Relaxed structures from a DFT study of Te on As's site at the As core of the 90° Shockley partial in GaAs (F-43m)

They can include metastable forms and reference structures, such as a clean host or a free molecule. Learned potentials proposed many of the starting structures, and made any amorphous part.

The defect in the dipole's cell (As287Ga288Te, charge -1), relaxed in r2SCAN:
576
Lattice="19.6274 -19.6999 0.0151 21.968 19.6999 -0.0305 0 0 16.0337" pbc="T T T"
As 20.434 -16.828 0.022
Ga 22.724 -16.002 0.018
As 15.684 -13.523 0.019
As 22.62 -13.547 0.012
Ga 18.004 -12.707 0.019
As 10.981 -10.26 0.027
As 17.968 -10.248 0.012
Ga 20.287 -9.434 0.008
As 20.317 -6.976 0.006
Ga 29.45 -6.266 0.01
Ga 22.633 -6.154 0
Ga 8.595 -6.119 0.022
Ga 15.7 -6.139 0.002
As 29.496 -3.851 0
As 36.209 -3.76 0.004
As 8.504 -3.662 0.023
As 22.75 -3.697 -0.004
Ga 3.813 -2.868 0.022
Ga 18.185 -2.868 -0.001
As 18.526 -0.423 -0.002
As 38.2 -0.426 -0.005
Ga 1.123 0.415 0.034
As 21.143 2.869 -0.007
As 35.445 2.861 0.005
As 14.361 3.001 -0.01
Ga 23.479 3.7 -0.011
Ga 37.763 3.72 0
Ga 16.642 3.754 -0.003
As 30.608 6.082 0.019
As 16.71 6.19 0.001
As 23.585 6.157 -0.005
Ga 32.94 6.946 0.008
Ga 19.004 6.994 -0.006
Ga 25.918 6.966 -0.002
As 19.021 9.442 0
As 25.949 9.43 -0.002
Ga 14.422 10.221 0.017
Ga 21.32 10.265 -0.006
Ga 28.275 10.254 0.01
As 21.279 12.72 -0.006
As 28.247 12.72 -0.002
Ga 16.667 13.489 -0.001
Ga 23.583 13.541 -0.008
As 23.476 15.997 -0.013
Ga 18.839 16.809 -0.004
Ga 31.753 -2.978 0.1
As 31.361 -0.617 0.089
As 3.46 -0.417 0.087
Ga 7.914 0.396 0.062
Ga 30.602 3.583 0.052
As 14.386 12.662 0.05
Ga 13.886 0.62 0.269
Ga 11.644 0.61 1.306
Ga 12.176 -6.052 1.947
As 12.239 -3.57 1.855
Ga 24.302 0.418 1.934
As 10.972 2.932 1.897
Ga 8.705 7.01 1.945
As 16.987 -16.808 2.029
Ga 19.292 -15.984 2.028
As 19.174 -13.532 2.02
As 26.048 -13.509 1.99
Ga 14.474 -12.745 2.027
Ga 21.478 -12.716 2.015
As 14.466 -10.262 2.015
As 21.435 -10.262 2.01
As 28.304 -10.261 1.984
Ga 30.616 -9.51 1.998
Ga 9.817 -9.394 2.033
Ga 16.8 -9.432 2.019
Ga 23.736 -9.438 2.007
As 30.596 -7.089 1.997
As 16.836 -6.964 2.021
As 23.754 -6.988 2.005
As 9.828 -6.901 2.021
Ga 19.172 -6.152 2.012
Ga 26.057 -6.181 1.996
As 5.027 -3.672 2.034
As 19.297 -3.692 2.016
As 26.14 -3.73 1.991
Ga 35.092 -3.041 2.043
Ga 21.634 -2.859 1.999
Ga 28.44 -2.936 1.982
Ga 14.681 -2.809 1.98
As 28.7 -0.481 1.977
As 21.948 -0.411 1.989
Te 34.569 -0.446 2.021
Ga 17.495 0.412 2.028
Ga 39.302 0.442 1.993
As 4.242 2.869 2.007
As 17.716 2.87 2.001
As 24.638 2.866 1.985
Ga 34.162 3.551 2.032
Ga 20.021 3.699 1.999
Ga 27.02 3.653 1.986
Ga 6.496 3.751 1.965
Ga 13.214 3.822 1.968
As 27.092 6.127 1.996
As 34.11 6.061 2.007
As 13.271 6.24 1.997
As 20.128 6.155 1.999
Ga 29.443 6.927 2.028
Ga 15.573 6.992 2.004
Ga 22.438 6.985 1.998
As 15.577 9.429 2.014
As 22.472 9.444 2
As 29.465 9.42 2.012
Ga 17.867 10.248 2.003
Ga 24.788 10.268 2
As 17.827 12.696 2.004
As 24.761 12.73 1.999
Ga 20.114 13.526 1.999
Ga 27.08 13.566 2.004
As 20.007 15.98 1.992
Ga 22.289 16.816 1.99
As 21.98 19.275 1.995
Ga 32.86 -6.236 2.075
As 32.805 -3.796 2.139
Ga 7.347 -2.794 2.07
As 15.206 -0.4 2.059
Ga 4.658 0.422 2.075
As 31.729 2.728 2.099
As 7.039 -0.34 2.208
Ga 31.052 0.322 2.281
As 11.755 -0.362 3.634
Ga 11.19 -2.75 3.916
Ga 27.594 0.39 3.921
Ga 9.861 3.802 3.927
As 9.85 6.233 3.941
As 20.444 -16.823 4.032
Ga 22.736 -15.996 4.03
As 15.694 -13.523 4.027
As 22.622 -13.545 4.02
Ga 18.012 -12.707 4.024
Ga 24.913 -12.723 4.009
As 10.98 -10.268 4.03
As 17.975 -10.251 4.019
As 24.865 -10.277 4.007
Ga 27.16 -9.477 3.993
Ga 13.302 -9.39 4.01
Ga 20.292 -9.437 4.015
As 20.321 -6.981 4.012
As 27.153 -7.046 3.998
As 13.32 -6.9 3.987
Ga 29.462 -6.328 3.998
Ga 22.633 -6.154 4.007
Ga 15.676 -6.109 4.023
Ga 8.673 -6.004 4.031
As 29.453 -3.918 3.973
As 36.25 -3.765 4.047
As 22.746 -3.701 4.003
As 15.771 -3.643 4.031
As 8.7 -3.496 4.036
Ga 3.788 -2.879 4.027
Ga 25.06 -2.881 3.993
Ga 18.152 -2.849 4.017
As 3.455 -0.423 4.027
As 25.3 -0.428 3.988
As 38.254 -0.422 4.012
Ga 1.14 0.422 4.013
Ga 14.053 0.396 4.046
Ga 20.852 0.422 4.022
Ga 35.968 0.455 4.034
As 28.148 2.811 4.017
As 14.286 2.87 3.955
As 21.153 2.872 4.001
As 35.465 2.872 4.032
As 7.577 2.997 3.994
Ga 16.581 3.686 3.998
Ga 23.488 3.7 3.99
Ga 37.779 3.726 4.004
As 16.681 6.142 4.005
As 23.597 6.163 3.997
Ga 32.941 6.935 4.011
Ga 12.14 7.018 4
Ga 18.981 6.964 4.001
Ga 25.93 6.983 3.994
As 12.131 9.444 4.004
As 19.009 9.418 4.003
As 25.97 9.454 3.999
Ga 14.432 10.223 4.019
Ga 21.308 10.25 4.004
Ga 28.303 10.295 4.006
As 14.406 12.657 4.037
As 21.271 12.706 4.003
As 28.307 12.781 4.001
Ga 16.687 13.486 4.02
Ga 23.573 13.531 4.001
As 23.459 15.986 3.997
Ga 18.874 16.813 4.004
As 18.507 -0.405 4.076
Ga 30.586 3.572 4.093
As 30.601 6.072 4.058
Ga 31.663 -3.026 4.187
Ga 8.076 0.608 4.295
As 31.176 -0.626 4.682
Ga 10.313 0.6 5.331
As 28.875 -0.619 5.738
As 10.944 2.923 5.908
As 16.981 -16.817 6.045
Ga 19.287 -15.989 6.04
As 19.171 -13.534 6.032
As 26.048 -13.504 6.027
Ga 14.511 -12.699 6.029
Ga 21.478 -12.719 6.027
As 21.434 -10.263 6.021
As 28.31 -10.258 5.998
As 14.484 -10.231 6.013
Ga 30.611 -9.477 6.022
Ga 9.816 -9.396 6.031
Ga 16.815 -9.422 6.021
Ga 23.736 -9.44 6.01
As 16.849 -6.963 6.013
As 23.755 -6.991 6.01
As 30.605 -7.049 6.024
As 9.826 -6.904 6.032
Ga 19.181 -6.151 6.015
Ga 26.061 -6.197 6.004
Ga 12.172 -6.053 6.011
As 26.131 -3.752 6.001
As 5.001 -3.702 6.023
As 19.305 -3.697 6.01
As 12.225 -3.566 6.008
Ga 28.436 -3.019 5.962
Ga 21.64 -2.865 6.008
Ga 35.087 -2.93 6.025
Ga 7.307 -2.813 6.02
As 34.845 -0.464 5.961
As 21.957 -0.417 6.02
Ga 24.268 0.438 6.003
Ga 39.35 0.434 6.013
As 4.238 2.876 6.023
As 17.694 2.867 6.009
As 24.618 2.882 6.004
Ga 13.234 3.714 5.969
Ga 20.013 3.689 6.002
Ga 26.981 3.696 5.988
Ga 34.253 3.69 6.05
Ga 6.503 3.755 6.024
As 20.123 6.149 6.006
As 13.259 6.163 5.988
As 27.077 6.158 6.007
As 34.159 6.154 6.019
Ga 8.712 7.004 5.962
Ga 15.554 6.969 6.007
Ga 22.436 6.975 6.001
Ga 29.425 6.962 6.031
As 15.57 9.413 6.019
As 22.469 9.434 6.006
As 29.457 9.442 6.017
Ga 17.867 10.224 6.009
Ga 24.785 10.253 6.004
As 17.839 12.669 6.011
As 24.751 12.713 6.004
Ga 20.12 13.524 6.01
Ga 27.067 13.543 6
As 20.02 15.98 6.011
Ga 22.302 16.821 6.01
As 22.045 19.286 6.015
Ga 32.9 -6.276 6.068
As 32.869 -3.844 6.12
Ga 14.635 -2.78 6.058
As 6.757 -0.403 6.1
Ga 4.479 0.413 6.067
Ga 17.316 0.422 6.073
As 31.925 2.815 6.121
As 14.924 -0.33 6.199
Ga 32.582 0.428 6.382
As 10.201 -0.389 7.639
Ga 10.813 -2.776 7.917
As 25.486 -0.419 7.926
Ga 27.881 0.412 7.862
Ga 35.937 0.379 7.946
Ga 9.875 3.771 7.927
As 20.445 -16.824 8.047
Ga 22.733 -15.994 8.039
As 15.684 -13.529 8.038
As 22.63 -13.537 8.031
Ga 18.005 -12.708 8.037
Ga 24.911 -12.677 8.019
As 10.979 -10.251 8.042
As 17.97 -10.248 8.03
As 24.88 -10.234 8.016
Ga 13.312 -9.414 8.02
Ga 20.29 -9.432 8.025
Ga 27.184 -9.434 8.002
As 20.321 -6.974 8.023
As 27.201 -6.988 8.009
As 13.351 -6.942 7.995
Ga 22.639 -6.151 8.016
Ga 29.507 -6.199 8.022
Ga 8.594 -6.117 8.037
Ga 15.698 -6.138 8.02
As 36.233 -3.789 8.011
As 8.503 -3.661 8.04
As 15.825 -3.683 8.014
As 22.759 -3.691 8.012
As 29.561 -3.744 8.01
Ga 3.818 -2.87 8.045
Ga 18.183 -2.866 8.018
Ga 25.081 -2.862 7.998
As 18.522 -0.421 8.02
As 38.245 -0.433 8.004
Ga 20.841 0.424 8.007
As 35.456 2.823 8.038
As 7.633 2.877 8.004
As 21.14 2.873 8.012
As 28.187 2.852 7.966
As 14.361 3 8.006
Ga 23.474 3.706 8.007
Ga 37.764 3.712 8.025
Ga 16.641 3.756 8.013
As 30.603 6.103 8.031
As 9.843 6.205 7.961
As 16.709 6.192 8.014
As 23.582 6.162 8.012
Ga 12.14 6.981 7.988
Ga 19.004 6.994 8.012
Ga 25.915 6.971 8.015
Ga 32.939 6.958 8.019
As 12.133 9.412 7.996
As 19.022 9.44 8.018
As 25.947 9.434 8.015
Ga 14.43 10.208 8.028
Ga 21.321 10.262 8.013
Ga 28.273 10.257 8.023
As 21.283 12.716 8.016
As 28.246 12.722 8.013
Ga 16.686 13.469 8.009
Ga 23.586 13.538 8.013
As 23.482 15.993 8.013
Ga 18.855 16.802 8.012
As 3.48 -0.417 8.119
Ga 1.152 0.42 8.079
Ga 7.912 0.396 8.081
Ga 30.595 3.616 8.067
As 14.403 12.644 8.06
Ga 31.875 -3.016 8.184
Ga 13.885 0.619 8.287
As 32.44 -0.627 8.668
Ga 11.643 0.609 9.322
As 34.7 -0.613 9.802
As 12.238 -3.567 9.872
As 28.762 -0.471 9.923
As 10.972 2.931 9.913
As 16.991 -16.817 10.047
Ga 19.294 -15.984 10.048
As 19.174 -13.532 10.038
As 26.049 -13.506 10.008
Ga 14.47 -12.744 10.04
Ga 21.48 -12.713 10.032
As 14.465 -10.261 10.031
As 21.44 -10.259 10.026
As 28.305 -10.258 10.002
Ga 30.614 -9.508 10.011
Ga 9.816 -9.388 10.048
Ga 16.799 -9.432 10.035
Ga 23.742 -9.431 10.023
As 30.601 -7.083 10.014
As 16.837 -6.964 10.038
As 23.766 -6.98 10.018
As 9.827 -6.897 10.037
Ga 19.173 -6.151 10.028
Ga 26.072 -6.17 10.01
Ga 12.175 -6.049 9.964
As 19.301 -3.69 10.032
As 26.162 -3.715 10.003
Ga 35.102 -3.031 10.026
Ga 21.639 -2.856 10.014
Ga 28.47 -2.929 10.011
Ga 14.68 -2.808 9.997
As 21.968 -0.409 10
Ga 17.492 0.416 10.048
Ga 24.331 0.423 9.952
Ga 39.287 0.429 10.023
As 4.246 2.87 10.028
As 17.715 2.874 10.018
As 24.64 2.871 9.999
Ga 34.149 3.569 10.026
Ga 20.02 3.702 10.019
Ga 27.019 3.657 10.008
Ga 6.498 3.753 9.983
Ga 13.214 3.82 9.984
As 27.091 6.132 10.011
As 34.101 6.073 10.016
As 13.272 6.238 10.013
As 20.127 6.158 10.019
Ga 29.438 6.943 10.045
Ga 8.706 7.011 9.961
Ga 15.575 6.988 10.021
Ga 22.438 6.986 10.019
As 15.58 9.422 10.031
As 22.472 9.444 10.021
As 29.462 9.431 10.026
Ga 17.868 10.245 10.024
Ga 24.788 10.267 10.021
As 17.828 12.692 10.027
As 24.762 12.728 10.021
Ga 20.114 13.524 10.02
Ga 27.081 13.564 10.024
As 20.006 15.977 10.017
Ga 22.287 16.815 10.013
As 21.973 19.272 10.023
Ga 32.888 -6.31 10.106
As 5.029 -3.675 10.056
Ga 7.349 -2.795 10.089
As 15.205 -0.398 10.078
Ga 4.667 0.422 10.104
As 31.702 2.772 10.114
As 32.856 -3.887 10.202
As 7.046 -0.34 10.231
Ga 31.02 0.389 10.359
As 11.754 -0.361 11.652
Ga 11.191 -2.75 11.934
Ga 27.676 0.372 11.935
Ga 35.698 0.41 11.946
Ga 9.862 3.799 11.943
As 20.445 -16.825 12.05
Ga 22.736 -15.996 12.048
As 15.677 -13.543 12.04
As 22.621 -13.545 12.036
Ga 18 -12.718 12.038
Ga 24.912 -12.722 12.027
As 10.981 -10.26 12.045
As 17.97 -10.259 12.034
As 24.864 -10.276 12.024
Ga 27.159 -9.475 12.011
Ga 13.303 -9.386 12.026
Ga 20.288 -9.441 12.029
As 20.322 -6.983 12.026
As 27.153 -7.042 12.015
As 13.321 -6.897 12.003
Ga 29.462 -6.323 12.016
Ga 22.635 -6.153 12.02
Ga 15.677 -6.108 12.039
Ga 8.674 -6.005 12.05
As 29.46 -3.91 12.002
As 22.755 -3.698 12.014
As 15.773 -3.642 12.047
Ga 3.786 -2.88 12.047
Ga 25.071 -2.874 12.007
Ga 18.155 -2.847 12.032
As 3.448 -0.424 12.049
As 25.353 -0.423 11.991
As 38.085 -0.427 11.961
Ga 1.128 0.418 12.037
Ga 20.863 0.421 12.034
As 28.156 2.813 12.031
As 14.286 2.871 11.973
As 21.156 2.872 12.017
As 35.417 2.857 12.017
As 7.579 2.995 12.011
Ga 16.58 3.687 12.017
Ga 23.493 3.698 12.011
Ga 37.753 3.698 12.007
As 16.68 6.143 12.025
As 9.848 6.23 11.957
As 23.599 6.161 12.015
Ga 32.939 6.947 12.025
Ga 12.139 7.015 12.015
Ga 18.98 6.967 12.022
Ga 25.933 6.978 12.016
As 12.128 9.439 12.017
As 19.007 9.421 12.026
As 25.972 9.451 12.019
Ga 14.436 10.196 12.044
Ga 21.307 10.252 12.025
Ga 28.303 10.294 12.027
As 21.268 12.708 12.025
As 28.308 12.78 12.021
Ga 16.677 13.491 12.037
Ga 23.571 13.53 12.021
As 23.456 15.985 12.019
Ga 18.843 16.819 12.012
As 36.223 -3.759 12.061
As 8.701 -3.497 12.055
As 18.514 -0.404 12.089
Ga 14.051 0.397 12.064
Ga 30.573 3.614 12.117
As 30.596 6.1 12.072
As 14.413 12.622 12.078
Ga 31.679 -3.027 12.185
Ga 8.08 0.607 12.315
As 31.194 -0.624 12.6
Ga 10.315 0.6 13.351
As 28.889 -0.625 13.801
As 10.945 2.924 13.925
As 16.961 -16.822 14.048
Ga 19.274 -15.998 14.049
As 19.161 -13.541 14.046
As 26.045 -13.508 14.044
Ga 14.509 -12.698 14.042
Ga 21.469 -12.725 14.041
As 21.428 -10.269 14.036
As 28.304 -10.267 14.014
As 14.485 -10.231 14.027
Ga 30.606 -9.487 14.034
Ga 16.815 -9.422 14.036
Ga 23.729 -9.444 14.025
As 30.587 -7.064 14.043
As 16.85 -6.963 14.028
As 23.747 -6.994 14.025
Ga 19.183 -6.151 14.029
Ga 26.051 -6.197 14.02
Ga 12.173 -6.053 14.028
As 5.003 -3.704 14.04
As 19.309 -3.697 14.023
As 26.123 -3.75 14.017
As 12.227 -3.566 14.026
Ga 28.433 -3.029 14.004
Ga 21.645 -2.866 14.021
Ga 35.042 -2.937 14.045
Ga 7.308 -2.814 14.037
As 34.766 -0.476 13.988
As 21.972 -0.419 14.027
Ga 24.292 0.427 14.012
Ga 39.24 0.419 13.986
As 4.238 2.873 14.039
As 17.695 2.867 14.026
As 24.626 2.874 14.021
Ga 13.235 3.715 13.987
Ga 20.015 3.687 14.018
Ga 26.992 3.68 14.017
Ga 34.224 3.701 14.043
Ga 6.502 3.753 14.04
As 20.124 6.148 14.023
As 27.083 6.147 14.027
As 13.258 6.164 14.004
As 34.157 6.162 14.03
Ga 8.709 6.998 13.977
Ga 15.554 6.966 14.03
Ga 22.437 6.973 14.02
As 15.57 9.408 14.049
As 22.469 9.432 14.024
As 29.459 9.441 14.039
Ga 17.861 10.234 14.03
Ga 24.786 10.251 14.023
As 17.826 12.684 14.036
As 24.752 12.711 14.021
Ga 20.109 13.534 14.027
Ga 27.068 13.542 14.018
As 19.999 15.992 14.022
Ga 22.284 16.826 14.021
As 21.971 19.285 14.007
Ga 9.818 -9.399 14.052
As 9.828 -6.906 14.051
Ga 32.879 -6.283 14.084
As 32.833 -3.859 14.139
Ga 14.637 -2.78 14.075
As 6.757 -0.404 14.117
Ga 4.479 0.411 14.081
Ga 17.319 0.421 14.087
As 31.913 2.827 14.107
Ga 29.427 6.961 14.06
As 14.927 -0.33 14.215
Ga 32.519 0.432 14.34
As 10.202 -0.389 15.657
Ga 10.814 -2.776 15.934
Ga 27.878 0.378 15.899
Ga 35.903 0.433 15.938
Ga 9.876 3.772 15.944
Ga 24.9 -12.692 16.035
As 24.861 -10.255 16.033
Ga 27.161 -9.466 16.018
Ga 13.312 -9.417 16.037
As 27.155 -7.032 16.026
As 13.352 -6.944 16.011
As 15.826 -3.684 16.029
Ga 25.067 -2.862 16.018
As 25.464 -0.424 15.962
Ga 20.847 0.42 16.014
As 28.193 2.829 15.995
As 7.633 2.877 16.02
As 9.842 6.205 15.977
Ga 12.14 6.983 16.005
As 12.13 9.412 16.013
